Relaxed structures from a DFT study of Y on C's site in SiC (P63mc)

They can include metastable forms and reference structures, such as a clean host or a free molecule. Learned potentials proposed many of the starting structures, and made any amorphous part.

A periodic cell (C91Si92Y, charge +3), relaxed in r2SCAN:
184
Lattice="1.5389 7.9964 10.0772 10.7724 7.9964 0 -9.2335 10.6619 0" pbc="T T T"
Si -3.075 5.321 0.01
Si 0.001 5.327 0.01
Si 3.073 5.332 0.008
Si -4.613 7.989 0.011
Si -1.54 7.987 0.018
Si 1.534 7.993 0.013
Si 4.596 7.99 0.007
Si -6.149 10.647 0.01
Si -3.079 10.655 0.021
Si 0.003 10.659 0.021
Si 3.08 10.663 0.017
Si 6.157 10.662 0.011
Si -4.619 13.325 0.015
Si -1.553 13.313 0.014
Si 1.543 13.329 0.017
Si 4.623 13.332 0.014
Y 1.02 18.359 1.061
C 1.593 2.678 1.893
C 0.007 5.309 1.898
C 3.089 5.338 1.897
C -4.623 7.997 1.895
C -1.541 7.986 1.903
C 1.536 7.992 1.901
C 4.607 7.999 1.895
C 7.688 7.972 1.88
C 9.296 10.54 1.876
C -6.111 10.685 1.903
C -3.064 10.66 1.902
C 0.008 10.665 1.906
C 3.082 10.669 1.903
C 6.171 10.655 1.897
C -4.593 13.334 1.898
C -1.538 13.32 1.896
C 7.704 13.292 1.892
C 1.539 13.355 1.899
C 4.606 13.353 1.897
C -3.082 15.989 1.885
C -0.026 16.002 1.886
C 3.008 16.104 1.882
Si -1.521 4.404 2.516
Si 1.561 4.454 2.525
Si -3.08 7.089 2.519
Si -0.001 7.1 2.52
Si 3.072 7.111 2.522
Si 6.126 7.094 2.513
Si 7.699 9.748 2.545
Si -4.583 9.771 2.537
Si -1.531 9.77 2.523
Si 1.543 9.772 2.522
Si 4.62 9.777 2.522
Si -3.067 12.432 2.534
Si 0.004 12.446 2.525
Si 6.151 12.438 2.528
Si -6.105 12.458 2.541
Si 3.074 12.454 2.523
Si -4.61 15.102 2.523
Si -1.564 15.081 2.524
Si 4.605 15.136 2.53
Si 1.52 15.125 2.551
Si 3.197 17.855 2.675
Si 1.677 20.487 2.668
Si -0.302 17.597 2.884
C 1.544 4.43 4.416
C -0.003 7.097 4.427
C 3.075 7.104 4.429
C -4.617 9.772 4.428
C -1.542 9.769 4.413
C 1.539 9.77 4.428
C 4.617 9.773 4.413
C 7.696 9.751 4.437
C -6.145 12.438 4.435
C -3.074 12.433 4.426
C 0 12.448 4.412
C 6.144 12.432 4.417
C 9.222 12.41 4.4
C 3.071 12.451 4.411
C -4.605 15.096 4.411
C -1.541 15.094 4.425
C 1.524 15.12 4.441
C 4.598 15.113 4.417
C 7.676 15.089 4.404
C -3.08 17.764 4.413
C 3.09 17.778 4.506
C 1.554 20.437 4.501
C -0.059 17.734 4.648
Si -0.014 5.303 5.002
Si -1.566 7.986 5
Si 1.537 7.994 5.005
Si 4.625 7.995 5.014
Si -3.077 10.66 5.045
Si -0.008 10.677 5.007
Si 3.082 10.68 5.01
Si 6.15 10.661 5.045
Si -1.541 13.318 5.05
Si 1.534 13.329 5.046
Si 4.609 13.331 5.039
Si 7.681 13.315 5.029
Si -6.138 15.974 5.012
Si -3.077 15.985 5.047
Si 6.145 15.99 5.041
Si 9.221 10.653 5.069
Si -4.603 13.325 5.053
Si -0.021 15.939 5.143
Si 3.071 15.985 5.08
Si -1.592 18.663 5.138
Si 1.535 18.651 5.112
Si 4.641 18.67 5.093
Si 3.106 21.325 5.085
C -3.08 10.659 6.935
C -0.011 10.698 6.889
C 3.09 10.703 6.896
C 6.153 10.66 6.936
C -4.606 13.32 6.942
C -1.54 13.329 6.94
C 1.537 13.327 6.936
C 4.614 13.337 6.928
C 7.683 13.316 6.917
C 10.736 13.287 6.881
C -6.124 15.961 6.893
C -3.075 15.99 6.936
C 6.139 15.989 6.929
C 9.184 15.973 6.88
C -4.576 18.648 6.901
C -0.012 21.309 6.947
C 1.542 7.995 6.984
C -0.004 15.967 6.998
C 3.07 15.989 6.955
C -1.553 18.659 6.994
C 1.539 18.654 6.98
C 4.623 18.661 6.965
C 3.088 21.319 6.959
Si -0.153 8.961 7.434
Si -7.7 16.706 7.438
Si 3.236 8.977 7.46
Si 1.54 11.56 7.549
Si 9.21 14.199 7.525
Si 7.659 16.883 7.549
Si 7.689 11.546 7.569
Si -1.555 11.564 7.56
Si 4.634 11.576 7.562
Si -3.074 14.214 7.572
Si -0.001 14.198 7.596
Si 3.075 14.214 7.575
Si 6.149 14.217 7.558
Si -4.604 16.874 7.553
Si -1.543 16.871 7.597
Si 1.536 16.872 7.6
Si 4.608 16.879 7.578
Si -0.002 19.539 7.597
Si 3.082 19.54 7.595
Si 6.161 19.545 7.583
Si -3.065 19.558 7.593
Si 1.527 22.178 7.561
Si 4.635 22.189 7.574
Si 1.572 8.012 8.864
C 10.722 16.887 9.308
C 3.061 24.826 9.312
C 3.095 8.89 9.392
C 1.543 11.54 9.446
C 9.207 14.198 9.42
C -4.618 16.883 9.448
C -1.532 11.536 9.459
C 4.614 11.547 9.459
C -3.073 14.212 9.465
C 0.001 14.2 9.48
C 3.074 14.21 9.466
C 6.147 14.213 9.454
C -1.543 16.875 9.48
C 1.536 16.878 9.483
C 4.609 16.882 9.468
C 7.674 16.881 9.451
C -3.089 19.545 9.479
C -0.003 19.541 9.479
C 6.161 19.55 9.474
C 3.081 19.551 9.481
C -1.546 22.203 9.459
C 1.531 22.194 9.457
C 4.619 22.222 9.468
Si 0.013 10.657 10.045
Si 9.17 15.962 10.027
Si 1.482 23.948 10.033
Si 3.075 10.67 10.075
Si 7.668 13.311 10.075
Si 4.625 23.999 10.052

A periodic cell (C91Si92Y, atomic moments summing to 0.4 μB), relaxed in r2SCAN:
184
Lattice="1.5389 7.9964 10.0772 10.7724 7.9964 0 -9.2335 10.6619 0" pbc="T T T"
Si -1.548 2.672 0.002
Si 1.549 2.675 0.003
Si -3.08 5.329 0.002
Si -0.001 5.322 0.005
Si 3.077 5.332 0.002
Si -4.619 13.325 0.002
Si 4.627 13.321 0.002
C 7.607 8.03 1.834
C -6.068 10.696 1.837
C 1.554 2.682 1.887
C -0.003 5.324 1.89
C 3.063 5.336 1.887
C -4.56 7.966 1.858
C -1.523 7.99 1.883
C 1.529 7.993 1.881
C 4.571 7.998 1.875
C 6.159 10.649 1.885
C -3.031 10.654 1.876
C 0.015 10.652 1.881
C 3.083 10.655 1.881
C 9.222 10.672 1.886
C -4.622 13.313 1.89
C -1.555 13.296 1.883
C 1.541 13.29 1.877
C 4.639 13.296 1.886
C 7.7 13.318 1.886
C -0.034 15.898 1.883
C 3.11 15.899 1.886
C -3.136 15.963 1.861
Y 1.533 17.759 2.147
Si -1.539 4.431 2.518
Si 1.535 4.439 2.519
Si -3.051 7.089 2.506
Si 0.002 7.099 2.515
Si 3.055 7.105 2.513
Si 6.073 7.091 2.503
Si -4.538 9.753 2.506
Si -1.513 9.763 2.513
Si 1.547 9.766 2.511
Si 4.617 9.768 2.512
Si 7.705 9.773 2.515
Si -6.168 12.439 2.517
Si -3.085 12.42 2.516
Si -0.011 12.421 2.513
Si 3.093 12.422 2.514
Si 6.171 12.418 2.515
Si -4.649 15.088 2.51
Si -1.602 15.06 2.53
Si 4.681 15.062 2.531
Si 10.777 9.768 2.551
Si 1.538 15.012 2.55
Si -0.821 17.359 2.801
Si 3.901 17.358 2.805
C 1.542 4.455 4.416
C -0.001 7.106 4.407
C 3.073 7.11 4.407
C -4.594 9.779 4.416
C -1.528 9.771 4.406
C 1.543 9.771 4.403
C 4.617 9.774 4.406
C 7.704 9.774 4.414
C -6.164 12.44 4.417
C -3.08 12.433 4.412
C -0.001 12.438 4.405
C 3.08 12.44 4.405
C 6.161 12.432 4.412
C 9.229 12.449 4.414
C -4.626 15.101 4.409
C -1.55 15.085 4.429
C 1.54 15.092 4.431
C 4.628 15.083 4.429
C 7.696 15.101 4.4
C -3.095 17.774 4.41
C -0.015 17.753 4.421
C 3.095 17.752 4.423
C 1.54 20.512 4.48
Si -0.001 5.332 5.036
Si -1.541 7.991 5.022
Si 1.535 7.994 5.025
Si 4.605 8 5.032
Si -3.058 10.664 5.042
Si 0.007 10.662 5.023
Si 3.078 10.666 5.022
Si 6.158 10.659 5.032
Si -4.62 13.326 5.034
Si -1.543 13.31 5.047
Si 1.539 13.308 5.047
Si 4.623 13.309 5.047
Si 7.695 13.33 5.035
Si -6.159 15.999 5.037
Si -3.091 15.989 5.038
Si 6.167 15.99 5.037
Si 1.54 18.72 5.009
Si 9.235 10.688 5.057
Si -0.004 15.959 5.079
Si 3.084 15.958 5.08
Si -1.563 18.681 5.068
Si 4.645 18.68 5.07
Si 3.078 21.351 5.059
C 1.538 8.003 6.911
C -3.071 10.665 6.927
C 0.002 10.673 6.902
C 3.079 10.675 6.901
C 6.155 10.662 6.92
C -4.615 13.327 6.924
C -1.537 13.321 6.931
C 1.539 13.322 6.931
C 4.616 13.322 6.931
C 7.689 13.327 6.925
C 10.772 13.332 6.929
C -6.154 15.999 6.93
C -3.078 15.993 6.925
C 0.001 15.982 6.944
C 3.078 15.982 6.946
C 6.155 15.994 6.921
C 9.222 15.988 6.903
C 1.542 18.648 6.905
C -4.609 18.658 6.91
C -1.538 18.659 6.936
C 4.624 18.659 6.939
C -0.009 21.331 6.941
C 3.091 21.332 6.944
Si -0.02 8.899 7.508
Si 3.094 8.902 7.511
Si 9.229 14.216 7.548
Si 7.693 16.883 7.549
Si -1.534 11.548 7.56
Si 1.54 11.544 7.554
Si 4.617 11.548 7.557
Si 7.688 11.551 7.562
Si -3.076 14.213 7.554
Si 0 14.203 7.569
Si 3.078 14.203 7.569
Si 6.152 14.217 7.554
Si -7.695 16.888 7.559
Si -4.616 16.885 7.552
Si -1.541 16.879 7.559
Si 1.54 16.879 7.561
Si 4.621 16.878 7.56
Si 6.166 19.55 7.563
Si -3.079 19.553 7.557
Si 0.006 19.551 7.551
Si 3.079 19.55 7.553
Si 1.54 22.214 7.556
Si 4.624 22.217 7.564
C 3.131 8.931 9.373
C 1.539 11.545 9.45
C 4.623 11.558 9.45
C -3.077 14.213 9.443
C 6.147 14.221 9.444
C 9.224 14.215 9.448
C -4.608 16.882 9.45
C -1.53 16.882 9.445
C 1.54 16.88 9.45
C 4.611 16.881 9.447
C 7.682 16.882 9.438
C 10.719 16.924 9.371
C -3.064 19.548 9.443
C 0.011 19.543 9.441
C 3.079 19.543 9.445
C -1.543 11.556 9.451
C 0.001 14.21 9.457
C 3.074 14.211 9.457
C 6.158 19.544 9.452
C -1.542 22.208 9.451
C 1.539 22.207 9.452
C 4.623 22.208 9.457
C 3.078 24.89 9.466
Si 1.539 8.139 9.919
Si 9.226 16.001 10.043
Si -4.61 18.668 10.047
Si 7.673 13.321 10.066
Si -3.059 15.984 10.066
Si 0.004 15.988 10.074
Si 3.076 15.989 10.074
Si 6.146 15.994 10.067
Si -1.526 18.657 10.068
Si 1.544 18.655 10.073
Si 4.619 18.656 10.072
Si 7.698 18.654 10.075
Si -0.005 21.317 10.073
Si 3.08 21.319 10.066
Si 1.523 23.981 10.056
Si 4.633 23.983 10.06

A periodic cell (C91Si92Y, charge +2, atomic moments summing to 0.7 μB), relaxed in r2SCAN:
184
Lattice="1.5389 7.9964 10.0772 10.7724 7.9964 0 -9.2335 10.6619 0" pbc="T T T"
Si 1.534 2.677 0.006
Si -3.081 5.328 0.012
Si 0 5.331 0.014
Si 3.074 5.336 0.01
Si 6.136 5.32 0
Si -4.617 7.992 0.013
Si -1.541 7.99 0.018
Si 1.536 7.994 0.012
Si 4.601 7.992 0.008
Si -6.151 10.648 0.018
Si -3.08 10.658 0.021
Si 0.002 10.66 0.019
Si 3.08 10.663 0.014
Si 6.158 10.664 0.011
Si -4.622 13.326 0.017
Si -1.551 13.317 0.014
Si 1.544 13.328 0.014
Si 4.623 13.326 0.013
Y 1.039 18.371 1.107
C 1.581 2.691 1.892
C 0.002 5.321 1.9
C 3.088 5.344 1.897
C -4.625 7.998 1.895
C -1.541 7.991 1.904
C 1.538 7.997 1.901
C 4.61 8.002 1.897
C 7.694 7.979 1.885
C 9.247 10.625 1.88
C -6.114 10.676 1.901
C -3.065 10.659 1.901
C 0.007 10.665 1.905
C 3.082 10.667 1.902
C 6.169 10.654 1.897
C -4.604 13.332 1.899
C -1.541 13.32 1.897
C 1.537 13.344 1.898
C 4.619 13.33 1.896
C 7.693 13.319 1.893
C -3.079 15.991 1.886
C -0.016 15.998 1.89
C 3.055 16.018 1.886
Si -1.541 4.425 2.512
Si 1.556 4.452 2.52
Si -3.087 7.101 2.518
Si 0 7.104 2.519
Si 3.075 7.113 2.521
Si 6.135 7.1 2.514
Si -4.597 9.774 2.531
Si -1.534 9.773 2.521
Si 1.542 9.775 2.521
Si 4.622 9.779 2.521
Si 7.702 9.765 2.542
Si -6.131 12.448 2.533
Si -3.074 12.432 2.53
Si 0.002 12.445 2.523
Si 6.156 12.436 2.526
Si 3.077 12.45 2.521
Si -4.612 15.102 2.521
Si -1.556 15.084 2.524
Si 1.536 15.114 2.547
Si 4.609 15.111 2.525
Si 3.155 17.808 2.624
Si 1.618 20.479 2.617
Si -0.302 17.594 2.893
C 1.542 4.432 4.412
C -0.001 7.103 4.427
C 3.074 7.106 4.429
C -4.619 9.772 4.424
C -1.543 9.772 4.412
C 1.539 9.773 4.429
C 4.618 9.774 4.414
C 7.695 9.753 4.437
C -6.154 12.435 4.429
C -3.079 12.433 4.423
C -0.002 12.45 4.411
C 6.148 12.434 4.419
C 9.22 12.42 4.402
C 3.072 12.451 4.411
C -4.608 15.096 4.41
C -1.542 15.095 4.426
C 1.525 15.117 4.441
C 4.603 15.108 4.418
C 7.678 15.094 4.406
C -3.081 17.766 4.414
C 3.088 17.768 4.488
C 1.543 20.442 4.483
C -0.06 17.733 4.655
Si -0.014 5.307 5.001
Si -1.564 7.989 5.002
Si 1.539 7.997 5.013
Si 4.624 7.996 5.016
Si -3.082 10.659 5.041
Si -0.009 10.679 5.008
Si 3.083 10.681 5.011
Si 6.154 10.663 5.045
Si -4.614 13.321 5.046
Si -1.545 13.32 5.047
Si 1.535 13.331 5.045
Si 4.612 13.332 5.039
Si 7.685 13.319 5.03
Si -6.142 15.974 5.011
Si -3.079 15.987 5.045
Si 6.144 15.992 5.038
Si 9.227 10.657 5.062
Si -0.019 15.94 5.143
Si 3.075 15.989 5.071
Si -1.59 18.666 5.137
Si 1.54 18.655 5.089
Si 4.627 18.661 5.076
Si 3.089 21.322 5.069
C -3.082 10.66 6.932
C -0.011 10.702 6.888
C 3.091 10.705 6.896
C 6.154 10.662 6.937
C -4.609 13.318 6.936
C -1.542 13.331 6.937
C 1.537 13.329 6.936
C 4.615 13.339 6.929
C 7.685 13.321 6.921
C 10.741 13.291 6.883
C -6.124 15.96 6.891
C -3.075 15.993 6.934
C 6.141 15.992 6.929
C 9.189 15.977 6.883
C -4.576 18.65 6.901
C -0.012 21.313 6.945
C 1.544 7.997 6.996
C -0.003 15.968 6.999
C 3.072 15.99 6.952
C -1.553 18.663 6.995
C 1.539 18.655 6.971
C 4.62 18.66 6.955
C 3.084 21.319 6.95
Si -0.147 8.966 7.444
Si -7.695 16.711 7.448
Si 3.235 8.978 7.466
Si 9.216 14.202 7.529
Si 7.691 11.548 7.569
Si -1.558 11.566 7.558
Si 1.539 11.562 7.551
Si 4.634 11.579 7.564
Si -3.079 14.216 7.569
Si -0.002 14.2 7.595
Si 3.076 14.218 7.573
Si 6.15 14.219 7.559
Si -4.607 16.875 7.555
Si -1.543 16.874 7.595
Si 1.539 16.876 7.595
Si 4.608 16.881 7.575
Si 7.662 16.884 7.551
Si 0.001 19.542 7.594
Si 3.08 19.541 7.589
Si 6.156 19.543 7.577
Si -3.065 19.559 7.595
Si 1.529 22.18 7.561
Si 4.631 22.186 7.568
Si 1.577 8.017 8.894
C 10.725 16.9 9.314
C 3.073 24.825 9.319
C 3.107 8.901 9.386
C 1.54 11.546 9.446
C 9.215 14.203 9.424
C -4.619 16.883 9.448
C -1.537 11.546 9.453
C 4.613 11.552 9.459
C -3.077 14.215 9.46
C -0.001 14.204 9.478
C 3.074 14.212 9.465
C 6.151 14.215 9.454
C -1.544 16.877 9.479
C 1.537 16.878 9.481
C 4.612 16.882 9.468
C 7.679 16.883 9.452
C -3.089 19.547 9.478
C -0.003 19.542 9.479
C 3.08 19.55 9.478
C 6.161 19.547 9.469
C -1.546 22.207 9.46
C 1.533 22.197 9.458
C 4.621 22.213 9.46
Si 9.184 15.969 10.035
Si 1.495 23.957 10.04
Si 0.005 10.672 10.059
Si 4.632 23.985 10.066

A periodic cell (C91Si92Y, charge +5), relaxed in r2SCAN:
184
Lattice="1.5389 7.9964 10.0772 10.7724 7.9964 0 -9.2335 10.6619 0" pbc="T T T"
Si -3.076 5.323 0.008
Si -0.004 5.329 0.009
Si 3.063 5.333 0.004
Si -4.617 7.986 0.01
Si -1.543 7.989 0.015
Si 1.526 7.993 0.007
Si -6.139 10.647 0.005
Si -3.08 10.649 0.013
Si 0.001 10.654 0.016
Si 3.07 10.666 0.011
Si 6.149 10.671 0.009
Si -4.624 13.321 0.008
Si 1.542 13.323 0.013
Si 4.618 13.333 0.014
Y 0.831 18.251 1.272
C 1.599 2.682 1.888
C -0.001 5.309 1.9
C 3.082 5.338 1.897
C -4.632 7.994 1.894
C -1.546 7.986 1.903
C 1.524 7.994 1.899
C 4.564 8.017 1.88
C 7.656 7.951 1.883
C 9.282 10.536 1.885
C -6.107 10.687 1.893
C -3.068 10.651 1.895
C 0.004 10.659 1.902
C 3.071 10.675 1.9
C 6.167 10.65 1.896
C -4.597 13.329 1.895
C -1.547 13.277 1.877
C 4.603 13.349 1.897
C 7.7 13.295 1.892
C 1.528 13.355 1.898
C -3.099 15.98 1.879
C -0.061 15.989 1.888
C 2.994 16.094 1.889
Si -1.529 4.418 2.528
Si 1.553 4.46 2.528
Si -3.081 7.092 2.522
Si -0.009 7.102 2.523
Si 3.041 7.108 2.522
Si 6.017 7.095 2.491
Si -4.58 9.764 2.536
Si -1.534 9.766 2.523
Si 1.536 9.771 2.523
Si 4.606 9.796 2.52
Si -3.085 12.41 2.531
Si 0.008 12.427 2.526
Si 6.152 12.441 2.531
Si -6.108 12.455 2.544
Si 3.07 12.456 2.525
Si -1.618 14.989 2.502
Si -4.638 15.088 2.532
Si 4.61 15.124 2.539
Si 7.684 9.755 2.559
Si 1.514 15.109 2.564
Si 3.237 17.831 2.659
Si 1.678 20.534 2.654
Si -0.844 17.286 2.989
C 1.544 4.435 4.419
C -0.001 7.101 4.436
C 3.079 7.106 4.433
C -4.615 9.774 4.425
C -1.542 9.77 4.416
C 1.539 9.77 4.435
C 4.619 9.777 4.409
C 7.694 9.765 4.438
C -6.146 12.439 4.434
C -3.075 12.44 4.421
C 0 12.444 4.414
C 6.145 12.438 4.418
C 9.224 12.42 4.41
C 3.071 12.451 4.412
C -4.613 15.098 4.419
C -1.536 15.131 4.404
C 1.532 15.111 4.442
C 4.601 15.113 4.42
C 7.68 15.093 4.41
C -3.046 17.753 4.392
C -0.027 17.753 4.504
C 3.1 17.776 4.486
C 1.556 20.448 4.484
Si -0.011 5.311 5.012
Si -1.564 7.991 5.009
Si 1.535 7.998 5.014
Si 4.62 8.011 5.011
Si -3.076 10.66 5.047
Si -0.01 10.668 5.019
Si 3.08 10.682 5.014
Si 6.146 10.674 5.049
Si -1.536 13.305 5.048
Si 4.609 13.331 5.042
Si 7.68 13.322 5.032
Si -6.149 15.979 5.028
Si 6.148 15.992 5.042
Si 9.225 10.666 5.067
Si -4.608 13.322 5.059
Si 1.537 13.318 5.054
Si 0.021 15.943 5.14
Si -3.095 15.977 5.062
Si 3.081 15.983 5.078
Si -1.566 18.7 5.133
Si 1.558 18.664 5.07
Si 4.648 18.671 5.089
Si 3.11 21.332 5.083
C -3.085 10.664 6.936
C -0.012 10.686 6.91
C 3.089 10.701 6.9
C 6.153 10.66 6.934
C -4.613 13.322 6.944
C -1.542 13.337 6.932
C 1.535 13.326 6.938
C 4.609 13.337 6.928
C 7.678 13.316 6.921
C 10.739 13.291 6.902
C -6.139 15.969 6.915
C -3.079 15.991 6.936
C 3.068 15.99 6.948
C 6.135 15.992 6.929
C 9.186 15.977 6.901
C -4.571 18.645 6.893
C 1.532 18.648 6.94
C -0.011 21.306 6.941
C 1.542 7.995 7.034
C -0.006 15.981 6.98
C -1.541 18.652 6.974
C 4.619 18.661 6.957
C 3.084 21.318 6.955
Si -0.141 8.948 7.464
Si 3.231 8.974 7.463
Si 9.202 14.197 7.52
Si -7.709 16.728 7.469
Si 7.651 16.888 7.544
Si 7.688 11.544 7.562
Si -1.559 11.563 7.56
Si 1.538 11.56 7.555
Si 4.632 11.578 7.561
Si -3.081 14.212 7.573
Si -0.002 14.202 7.589
Si 3.073 14.216 7.573
Si 6.142 14.218 7.553
Si -4.61 16.874 7.558
Si -1.546 16.869 7.593
Si 1.54 16.876 7.591
Si 4.602 16.881 7.573
Si 0.005 19.535 7.585
Si 3.078 19.538 7.582
Si 6.153 19.546 7.584
Si -3.058 19.558 7.582
Si 1.527 22.173 7.554
Si 4.628 22.188 7.578
Si 1.589 8.023 8.94
C 3.112 8.898 9.399
C 9.195 14.193 9.424
C 7.658 16.888 9.448
C 10.741 16.855 9.399
C 3.041 24.862 9.402
C -1.532 11.533 9.46
C 1.54 11.536 9.452
C 4.614 11.549 9.458
C -3.077 14.21 9.463
C -0.003 14.205 9.472
C 3.067 14.21 9.465
C 6.139 14.214 9.452
C -4.626 16.884 9.452
C -1.548 16.872 9.473
C 1.53 16.878 9.473
C 4.598 16.887 9.462
C -3.084 19.543 9.466
C -0.004 19.529 9.466
C 3.071 19.55 9.471
C 6.153 19.553 9.475
C -1.548 22.198 9.455
C 1.526 22.182 9.451
C 4.61 22.227 9.471
Si 9.13 15.954 10.005
Si 1.453 23.921 10.01
Si 0.012 10.661 10.062
Si 3.08 10.677 10.075
Si 7.65 13.302 10.056
Si 6.112 15.99 10.063
Si -0.021 21.291 10.068
Si 4.624 23.998 10.069

A periodic cell (C91Si92Y, charge +4, atomic moments summing to 0.6 μB), relaxed in r2SCAN:
184
Lattice="1.5389 7.9964 10.0772 10.7724 7.9964 0 -9.2335 10.6619 0" pbc="T T T"
Si -3.076 5.322 0.007
Si 0.001 5.33 0.008
Si 3.072 5.332 0.005
Si -4.611 7.986 0.008
Si -1.54 7.987 0.015
Si 1.529 7.992 0.011
Si -6.138 10.649 0.004
Si -3.074 10.652 0.013
Si 0.003 10.656 0.017
Si 3.075 10.661 0.011
Si 6.152 10.668 0.008
Si -4.617 13.324 0.008
Si -1.556 13.303 0.001
Si 1.543 13.323 0.011
Si 4.618 13.333 0.009
Y 0.869 18.274 1.239
C 1.599 2.684 1.888
C 0.005 5.311 1.898
C 3.084 5.341 1.896
C -4.623 7.994 1.893
C -1.544 7.985 1.902
C 1.526 7.99 1.902
C 4.582 8.006 1.886
C 7.666 7.978 1.858
C 9.289 10.549 1.883
C -6.103 10.688 1.894
C -3.061 10.655 1.896
C 0.009 10.66 1.903
C 3.074 10.668 1.899
C 6.164 10.655 1.894
C -4.593 13.331 1.893
C -1.541 13.296 1.884
C 4.601 13.35 1.892
C 7.701 13.293 1.89
C 1.535 13.353 1.895
C -3.101 15.979 1.873
C -0.032 15.982 1.862
C 3.011 16.096 1.886
Si -1.524 4.417 2.521
Si 1.561 4.462 2.527
Si -3.079 7.088 2.521
Si -0.008 7.1 2.526
Si 3.056 7.112 2.526
Si 6.069 7.09 2.507
Si -4.576 9.766 2.534
Si -1.529 9.766 2.525
Si 1.54 9.768 2.526
Si 4.611 9.782 2.522
Si 7.69 9.758 2.545
Si -3.073 12.421 2.532
Si 0.006 12.435 2.526
Si 3.071 12.449 2.522
Si 6.147 12.441 2.525
Si -6.104 12.458 2.539
Si -1.596 15.035 2.515
Si -4.625 15.096 2.524
Si 4.611 15.127 2.531
Si 1.523 15.116 2.55
Si 3.234 17.836 2.658
Si 1.678 20.527 2.651
Si -0.737 17.347 2.934
C 1.546 4.434 4.418
C -0.001 7.1 4.437
C 3.076 7.106 4.435
C -4.613 9.775 4.424
C -1.538 9.772 4.417
C 1.54 9.771 4.436
C 4.618 9.774 4.412
C 7.697 9.761 4.428
C -6.143 12.439 4.43
C -3.073 12.436 4.423
C 0.003 12.447 4.415
C 6.145 12.434 4.413
C 9.224 12.417 4.405
C 3.072 12.451 4.41
C -4.608 15.099 4.415
C -1.536 15.099 4.419
C 1.533 15.117 4.433
C 4.602 15.113 4.415
C 7.68 15.093 4.408
C -3.073 17.766 4.409
C -0.022 17.756 4.533
C 3.103 17.777 4.487
C 1.559 20.448 4.483
Si -0.009 5.307 5.011
Si -1.563 7.991 5.008
Si 1.539 7.996 5.016
Si 4.622 8.002 5.021
Si -3.074 10.662 5.045
Si -0.006 10.674 5.018
Si 3.084 10.681 5.014
Si 6.149 10.666 5.043
Si 1.539 13.328 5.047
Si 4.611 13.331 5.037
Si 7.68 13.318 5.028
Si -6.142 15.979 5.023
Si 6.148 15.993 5.039
Si 9.225 10.659 5.063
Si -4.604 13.325 5.053
Si -1.538 13.313 5.052
Si 0.004 15.945 5.129
Si -3.081 15.983 5.051
Si 3.079 15.986 5.075
Si -1.574 18.684 5.123
Si 1.555 18.662 5.074
Si 4.648 18.673 5.088
Si 3.112 21.33 5.08
C -3.078 10.663 6.934
C -0.006 10.688 6.907
C 3.091 10.701 6.899
C 6.154 10.66 6.93
C -4.609 13.325 6.94
C -1.537 13.329 6.938
C 1.539 13.327 6.934
C 4.614 13.337 6.925
C 7.682 13.317 6.916
C 10.741 13.294 6.896
C -6.133 15.971 6.909
C -3.075 15.99 6.934
C 3.071 15.989 6.949
C 6.14 15.991 6.925
C 9.191 15.978 6.896
C -4.576 18.648 6.903
C 1.538 18.652 6.948
C -0.01 21.31 6.939
C 1.545 7.998 7.024
C -0.002 15.976 6.98
C -1.543 18.655 6.975
C 4.625 18.661 6.959
C 3.089 21.321 6.953
Si -0.135 8.95 7.46
Si 3.232 8.975 7.468
Si 9.206 14.2 7.523
Si -7.704 16.73 7.461
Si 7.657 16.888 7.541
Si 1.529 22.177 7.549
Si 7.688 11.545 7.56
Si -1.552 11.562 7.564
Si 1.542 11.562 7.554
Si 4.635 11.576 7.559
Si -3.074 14.212 7.571
Si 0.001 14.2 7.589
Si 3.076 14.214 7.573
Si 6.147 14.218 7.553
Si -4.603 16.875 7.557
Si -1.542 16.871 7.589
Si 1.539 16.876 7.589
Si 4.608 16.88 7.571
Si 0.004 19.538 7.581
Si 3.082 19.54 7.58
Si 6.161 19.549 7.578
Si -3.06 19.557 7.583
Si 4.633 22.194 7.574
Si 1.59 8.025 8.936
C 3.113 8.9 9.401
C 6.145 14.215 9.448
C 9.204 14.2 9.421
C 7.662 16.888 9.442
C 10.743 16.867 9.372
C 1.53 22.184 9.445
C 3.052 24.858 9.373
C -1.53 11.532 9.462
C 1.545 11.539 9.451
C 4.619 11.549 9.455
C -3.076 14.21 9.462
C 0.001 14.202 9.474
C 3.075 14.21 9.465
C -4.618 16.884 9.451
C -1.542 16.874 9.472
C 1.534 16.878 9.473
C 4.602 16.881 9.462
C -3.08 19.544 9.469
C 0 19.535 9.465
C 3.077 19.548 9.469
C 6.155 19.551 9.47
C -1.543 22.202 9.451
C 4.612 22.229 9.469
Si 9.144 15.965 10.004
Si 1.469 23.929 10.008
Si 0.018 10.661 10.059
Si 3.083 10.678 10.074
Si 7.659 13.307 10.065
Si 6.124 15.988 10.074
Si 4.627 24.004 10.063
